Relaxed surfaces of SrTeI2Na2 (I4/mmm)

Miller indices refer to the conventional cell with roughly a = 4.6 Å, c = 19.7 Å. A slab's termination, or an adsorbate's site, needn't be the most stable one. Unless it was free, the lattice is the bulk crystal's, which may come from another functional.

A (001) slab (4 I, 4 Na, 2 Sr and 2 Te atoms), relaxed in r2SCAN+rVV10:
12
Lattice="4.6261 0 0 0 4.6261 0 0 0 31.8336" pbc="T T F"
I 0 0 7.654
Na 2.313 2.313 7.986
Sr 0 0 11.027
Te 2.313 2.313 11.076
Na 2.313 2.313 14.22
I 0 0 14.391
I 2.313 2.313 17.443
Na 0 0 17.614
Te 0 0 20.758
Sr 2.313 2.313 20.807
Na 0 0 23.848
I 2.313 2.313 24.179

A (110) slab (10 I, 10 Na, 5 Sr and 5 Te atoms), relaxed in r2SCAN+rVV10:
30
Lattice="6.5424 0 0 -3.2712 9.7264 0 0 0 28.4847" pbc="T T F"
Te 3.271 0 7.607
I 0 3.342 7.689
I 3.271 6.385 7.689
Sr 0 0 7.779
Na 3.271 3.115 7.835
Na 0 6.611 7.835
Sr 3.271 0 10.93
Te 0 0 10.979
Na 0 3.154 10.952
I 3.271 3.354 11.014
I 0 6.372 11.014
Na 3.271 6.572 10.952
Sr 0 0 14.242
Te 3.271 0 14.242
Na 3.271 3.143 14.242
I 0 3.347 14.242
I 3.271 6.38 14.242
Na 0 6.584 14.242
Te 0 0 17.506
Na 0 3.154 17.533
I 3.271 3.354 17.471
I 0 6.372 17.471
Na 3.271 6.572 17.533
Sr 3.271 0 17.555
Sr 0 0 20.705
Na 3.271 3.115 20.65
Na 0 6.611 20.65
I 0 3.342 20.796
I 3.271 6.385 20.796
Te 3.271 0 20.877

A (001) slab (6 I, 6 Na, 3 Sr and 3 Te atoms), relaxed in r2SCAN+rVV10 with the first 6 atoms held:
18
Lattice="4.6261 0 0 0 4.6261 0 0 0 41.5599" pbc="T T F"
I 2.313 2.313 17.426
Na 0 0 17.635
Te 0 0 20.78
Sr 2.313 2.313 20.78
Na 0 0 23.925
I 2.313 2.313 24.134
I 0 0 7.657
Na 2.313 2.313 7.985
Sr 0 0 11.029
Te 2.313 2.313 11.078
Na 2.313 2.313 14.216
I 0 0 14.398
I 0 0 27.162
Na 2.313 2.313 27.344
Sr 0 0 30.531
Te 2.313 2.313 30.482
Na 2.313 2.313 33.575
I 0 0 33.903
